Relaxed surfaces of SiFe2O4 (Fd-3m)

Miller indices refer to the conventional cell with roughly a = 8.2 Å. A slab's termination, or an adsorbate's site, needn't be the most stable one. Unless it was free, the lattice is the bulk crystal's, which may come from another functional.

A (100) slab with CO added as an adsorbate (1 C, 16 Fe, 33 O and 8 Si atoms), relaxed in r2SCAN+U with the first 20 atoms held:
58
Lattice="5.8188 0 0 0 11.6972 0 0 0 22.3926" pbc="T T F"
O 2.49 0.356 5.81
O 3.195 2.758 5.801
O 2.623 6.23 5.786
O 3.336 8.63 5.832
Fe 2.893 4.493 6.12
Fe 2.899 10.34 6.135
Si 2.844 1.562 6.776
Si 2.927 7.425 6.779
O 1.512 7.56 7.726
O 4.23 1.425 7.773
O 1.449 1.706 7.752
O 4.293 7.276 7.803
Fe 0.012 0.071 7.856
Fe 5.723 3.057 7.868
Fe 0.041 5.925 7.858
Fe 5.761 8.911 7.862
O 1.559 4.541 7.97
O 4.219 4.451 7.988
O 4.229 10.31 8.003
O 1.565 10.382 7.984
Si 2.882 4.491 8.962
Si 2.89 10.355 8.982
O 2.918 0.005 9.939
Fe 1.438 1.556 9.948
O 2.863 3.126 9.883
O 2.893 5.845 9.9
Fe 4.338 7.409 9.94
O 2.856 8.977 9.897
Fe 4.333 1.55 9.968
O 5.758 3.12 9.998
O 0.016 5.857 9.993
Fe 1.436 7.414 9.952
O 5.789 8.972 9.992
O 5.817 11.696 9.995
Si 5.796 4.489 10.914
Si 5.796 10.333 10.914
O 1.305 4.451 11.903
O 4.467 4.535 11.899
O 1.296 10.284 11.921
O 4.477 10.373 11.913
Fe 2.854 3.075 12.005
Fe 2.912 5.909 12.035
Fe 2.824 8.92 12.018
O 1.372 1.449 12.073
O 4.371 7.547 12.096
Fe 2.93 0.041 12.196
O 4.425 1.725 12.199
O 1.342 7.281 12.195
Si 0.032 1.598 13.114
Si 5.734 7.403 13.128
Fe 5.8 4.489 13.749
Fe 5.792 10.335 13.716
O 5.606 0.381 14.106
O 0.453 2.788 14.082
O 5.341 6.19 14.073
O 0.163 8.604 14.131
C 2.88 0.03 14.379
O 2.818 0.1 15.5

A (100) slab with CO added as an adsorbate (1 C, 16 Fe, 33 O and 8 Si atoms), relaxed in r2SCAN+U with the first 20 atoms held:
58
Lattice="5.8188 0 0 0 11.6972 0 0 0 22.3926" pbc="T T F"
O 2.49 0.356 5.81
O 3.195 2.758 5.801
O 2.623 6.23 5.786
O 3.336 8.63 5.832
Fe 2.893 4.493 6.12
Fe 2.899 10.34 6.135
Si 2.844 1.562 6.776
Si 2.927 7.425 6.779
O 1.512 7.56 7.726
O 4.23 1.425 7.773
O 1.449 1.706 7.752
O 4.293 7.276 7.803
Fe 0.012 0.071 7.856
Fe 5.723 3.057 7.868
Fe 0.041 5.925 7.858
Fe 5.761 8.911 7.862
O 1.559 4.541 7.97
O 4.219 4.451 7.988
O 4.229 10.31 8.003
O 1.565 10.382 7.984
Si 2.881 4.49 8.971
Si 2.887 10.348 8.975
O 2.881 0.006 9.906
Fe 4.311 1.589 9.92
O 2.837 3.142 9.922
O 2.91 5.857 9.891
Fe 1.457 7.434 9.935
O 2.87 8.981 9.903
O 0.005 0.032 9.989
Fe 1.416 1.597 9.979
O 5.778 3.165 9.993
O 0.029 5.89 9.994
Fe 4.361 7.429 9.962
O 5.797 8.997 9.989
Si 5.805 4.522 10.913
Si 5.799 10.361 10.91
O 1.294 4.481 11.926
O 4.478 4.578 11.903
O 1.297 10.326 11.913
O 4.462 10.39 11.888
Fe 2.897 0.083 12.024
O 4.363 1.702 12.037
Fe 2.961 5.949 12.008
Fe 2.87 8.957 12.043
O 1.44 7.32 12.144
O 1.313 1.442 12.194
Fe 2.834 3.127 12.168
O 4.469 7.574 12.154
Si 5.696 1.566 13.09
Si 0.052 7.46 13.132
Fe 5.785 4.534 13.715
Fe 5.763 10.375 13.745
O 5.269 0.376 14.056
O 0.076 2.782 14.092
O 5.594 6.263 14.133
O 0.402 8.679 14.086
C 2.874 3.174 14.368
O 2.901 3.149 15.491

A (100) slab with CO added as an adsorbate (1 C, 16 Fe, 33 O and 8 Si atoms), relaxed in r2SCAN+U with the first 20 atoms held:
58
Lattice="5.8188 0 0 0 11.6972 0 0 0 22.3926" pbc="T T F"
O 2.49 0.356 5.81
O 3.195 2.758 5.801
O 2.623 6.23 5.786
O 3.336 8.63 5.832
Fe 2.893 4.493 6.12
Fe 2.899 10.34 6.135
Si 2.844 1.562 6.776
Si 2.927 7.425 6.779
O 1.512 7.56 7.726
O 4.23 1.425 7.773
O 1.449 1.706 7.752
O 4.293 7.276 7.803
Fe 0.012 0.071 7.856
Fe 5.723 3.057 7.868
Fe 0.041 5.925 7.858
Fe 5.761 8.911 7.862
O 1.559 4.541 7.97
O 4.219 4.451 7.988
O 4.229 10.31 8.003
O 1.565 10.382 7.984
Si 2.883 4.491 8.963
Si 2.889 10.353 8.982
O 2.916 0 9.94
Fe 1.444 1.556 9.946
O 2.868 3.128 9.887
O 2.89 5.846 9.901
Fe 4.333 7.408 9.937
O 2.853 8.975 9.896
Fe 4.337 1.549 9.97
O 5.766 3.121 9.993
O 0.013 5.858 9.992
Fe 1.432 7.413 9.954
O 5.785 8.969 9.992
O 5.816 11.692 9.994
Si 5.797 4.488 10.912
Si 5.794 10.331 10.913
O 1.305 4.452 11.901
O 4.466 4.529 11.894
O 1.292 10.28 11.921
O 4.477 10.369 11.914
Fe 2.868 3.074 12.012
Fe 2.9 5.904 12.037
Fe 2.809 8.915 12.016
O 1.398 1.459 12.066
O 4.351 7.542 12.089
Fe 2.935 0.032 12.193
O 4.447 1.711 12.192
O 1.321 7.282 12.204
Si 0.057 1.598 13.105
Si 5.708 7.401 13.128
Fe 5.793 4.494 13.746
Fe 5.779 10.333 13.714
O 5.678 0.384 14.109
O 0.453 2.796 14.072
O 5.301 6.187 14.067
O 0.114 8.602 14.137
C 2.898 11.674 14.38
O 2.863 11.694 15.504

A (100) slab (16 Fe, 32 O and 8 Si atoms), relaxed in r2SCAN+U with the first 20 atoms held:
56
Lattice="5.8188 0 0 0 11.6972 0 0 0 22.3926" pbc="T T F"
O 2.49 0.356 5.81
O 3.195 2.758 5.801
O 2.623 6.23 5.786
O 3.336 8.63 5.832
Fe 2.893 4.493 6.12
Fe 2.899 10.34 6.135
Si 2.844 1.562 6.776
Si 2.927 7.425 6.779
O 1.512 7.56 7.726
O 4.23 1.425 7.773
O 1.449 1.706 7.752
O 4.293 7.276 7.803
Fe 0.012 0.071 7.856
Fe 5.723 3.057 7.868
Fe 0.041 5.925 7.858
Fe 5.761 8.911 7.862
O 1.559 4.541 7.97
O 4.219 4.451 7.988
O 4.229 10.31 8.003
O 1.565 10.382 7.984
Si 2.881 4.496 8.963
Si 2.887 10.345 8.976
O 2.889 0.005 9.909
Fe 4.323 1.576 9.93
O 2.843 3.132 9.892
O 2.904 5.851 9.898
Fe 1.45 7.424 9.943
O 2.865 8.978 9.902
O 0.004 0.027 9.996
Fe 1.418 1.578 9.968
O 5.776 3.149 10.002
O 0.022 5.871 10.004
Fe 4.356 7.423 9.961
O 5.796 8.994 9.992
Si 5.798 4.506 10.931
Si 5.798 10.354 10.92
O 1.298 4.459 11.933
O 4.465 4.555 11.913
O 1.298 10.317 11.92
O 4.461 10.39 11.895
Fe 2.915 0.078 12.04
Fe 2.812 3.093 12.032
Fe 2.952 5.932 12.029
Fe 2.851 8.949 12.04
O 4.366 1.73 12.091
O 1.413 7.295 12.147
O 4.441 7.578 12.127
O 1.337 1.437 12.178
Si 5.735 1.577 13.116
Si 0.014 7.442 13.119
Fe 5.771 4.511 13.778
Fe 5.768 10.362 13.764
O 5.315 0.372 14.061
O 0.213 2.772 14.111
O 5.486 6.248 14.099
O 0.368 8.651 14.083

A (100) slab with H2O added as an adsorbate (16 Fe, 2 H, 33 O and 8 Si atoms), relaxed in r2SCAN+U with the first 20 atoms held:
59
Lattice="5.8188 0 0 0 11.6972 0 0 0 22.3926" pbc="T T F"
O 2.49 0.356 5.81
O 3.195 2.758 5.801
O 2.623 6.23 5.786
O 3.336 8.63 5.832
Fe 2.893 4.493 6.12
Fe 2.899 10.34 6.135
Si 2.844 1.562 6.776
Si 2.927 7.425 6.779
O 1.512 7.56 7.726
O 4.23 1.425 7.773
O 1.449 1.706 7.752
O 4.293 7.276 7.803
Fe 0.012 0.071 7.856
Fe 5.723 3.057 7.868
Fe 0.041 5.925 7.858
Fe 5.761 8.911 7.862
O 1.559 4.541 7.97
O 4.219 4.451 7.988
O 4.229 10.31 8.003
O 1.565 10.382 7.984
Si 2.882 4.502 8.968
Si 2.888 10.343 8.975
O 2.888 0.001 9.91
Fe 4.32 1.572 9.926
O 2.843 3.132 9.892
O 2.909 5.851 9.912
Fe 1.449 7.418 9.939
O 2.868 8.977 9.901
O 0.007 0.027 9.994
Fe 1.422 1.577 9.973
O 5.774 3.137 9.993
O 0.016 5.864 9.998
Fe 4.352 7.412 9.974
O 5.789 8.991 9.992
Si 5.792 4.496 10.916
Si 5.799 10.354 10.913
O 1.292 4.443 11.917
O 4.48 4.542 11.914
O 1.299 10.32 11.916
O 4.467 10.392 11.898
Fe 2.913 0.081 12.039
Fe 2.836 3.102 12.03
Fe 2.854 8.944 12.026
O 4.367 1.711 12.089
Fe 2.917 5.915 12.102
O 1.38 7.331 12.113
O 1.337 1.451 12.2
O 4.451 7.601 12.165
Si 5.725 1.576 13.124
Si 0.032 7.477 13.109
Fe 0.042 4.513 13.707
Fe 5.794 10.363 13.743
O 5.325 0.363 14.073
O 0.148 2.776 14.129
O 5.565 6.267 14.127
O 0.408 8.654 14.115
O 2.971 5.882 14.248
H 3.912 6.145 14.44
H 2.385 6.436 14.776

A (100) slab with H2O added as an adsorbate (16 Fe, 2 H, 33 O and 8 Si atoms), relaxed in r2SCAN+U with the first 20 atoms held:
59
Lattice="5.8188 0 0 0 11.6972 0 0 0 22.3926" pbc="T T F"
O 2.49 0.356 5.81
O 3.195 2.758 5.801
O 2.623 6.23 5.786
O 3.336 8.63 5.832
Fe 2.893 4.493 6.12
Fe 2.899 10.34 6.135
Si 2.844 1.562 6.776
Si 2.927 7.425 6.779
O 1.512 7.56 7.726
O 4.23 1.425 7.773
O 1.449 1.706 7.752
O 4.293 7.276 7.803
Fe 0.012 0.071 7.856
Fe 5.723 3.057 7.868
Fe 0.041 5.925 7.858
Fe 5.761 8.911 7.862
O 1.559 4.541 7.97
O 4.219 4.451 7.988
O 4.229 10.31 8.003
O 1.565 10.382 7.984
Si 2.881 4.497 8.963
Si 2.887 10.343 8.98
O 2.894 0.007 9.907
Fe 4.326 1.577 9.942
O 2.849 3.134 9.894
O 2.897 5.851 9.898
Fe 4.347 7.43 9.946
O 2.858 8.982 9.917
O 0.007 0.039 9.991
Fe 1.426 1.582 9.958
O 5.773 3.147 9.997
O 0.024 5.873 9.995
Fe 1.446 7.437 9.961
O 5.798 9.007 9.987
Si 5.796 4.507 10.919
Si 5.803 10.366 10.911
O 1.291 4.461 11.929
O 4.462 4.552 11.901
O 1.288 10.324 11.924
O 4.475 10.414 11.894
Fe 2.914 0.073 12.035
Fe 2.826 3.093 12.034
Fe 2.932 5.934 12.017
O 4.391 1.72 12.128
O 4.439 7.557 12.071
Fe 2.86 8.962 12.107
O 1.364 1.456 12.165
O 1.364 7.262 12.193
Si 5.78 1.591 13.126
Si 5.767 7.407 13.103
Fe 5.718 10.359 13.705
Fe 5.747 4.523 13.75
O 5.444 0.388 14.104
O 0.268 2.803 14.104
O 5.342 6.242 14.104
O 0.244 8.615 14.117
O 2.845 8.973 14.263
H 1.912 8.714 14.477
H 3.446 8.396 14.748

A (100) slab with H2O added as an adsorbate (16 Fe, 2 H, 33 O and 8 Si atoms), relaxed in r2SCAN+U with the first 20 atoms held:
59
Lattice="5.8188 0 0 0 11.6972 0 0 0 22.3926" pbc="T T F"
O 2.49 0.356 5.81
O 3.195 2.758 5.801
O 2.623 6.23 5.786
O 3.336 8.63 5.832
Fe 2.893 4.493 6.12
Fe 2.899 10.34 6.135
Si 2.844 1.562 6.776
Si 2.927 7.425 6.779
O 1.512 7.56 7.726
O 4.23 1.425 7.773
O 1.449 1.706 7.752
O 4.293 7.276 7.803
Fe 0.012 0.071 7.856
Fe 5.723 3.057 7.868
Fe 0.041 5.925 7.858
Fe 5.761 8.911 7.862
O 1.559 4.541 7.97
O 4.219 4.451 7.988
O 4.229 10.31 8.003
O 1.565 10.382 7.984
Si 2.881 4.498 8.962
Si 2.887 10.344 8.977
Fe 1.44 1.588 9.949
O 2.863 3.115 9.859
O 2.881 5.867 9.877
Fe 1.421 7.414 9.947
Fe 4.332 7.398 9.933
O 2.856 8.977 9.904
O 2.896 11.691 9.924
O 0.026 0.011 10.019
Fe 4.355 1.566 9.953
O 5.802 3.132 9.99
O 0.013 5.87 10.003
O 5.78 8.991 10.019
Si 5.786 4.492 10.938
Si 5.803 10.349 10.948
O 4.398 4.51 11.792
O 1.312 4.469 11.877
Fe 2.96 0.093 12.044
Fe 2.996 3.099 11.985
Fe 2.88 5.888 12.048
Fe 2.832 8.938 12.016
O 1.299 10.318 11.966
O 4.479 10.373 11.954
O 4.521 1.589 12.128
O 4.348 7.502 12.114
O 1.515 1.59 12.196
O 1.308 7.393 12.184
Si 0.071 1.663 13.134
Si 5.719 7.412 13.062
Fe 5.799 10.343 13.788
O 5.596 5.985 13.906
O 0.047 3.003 13.994
Fe 1.174 4.452 14.02
H 4.688 5.643 14.041
O 0.062 0.423 14.133
O 2.803 5.55 14.151
O 5.741 8.545 14.174
H 2.706 6.3 14.747
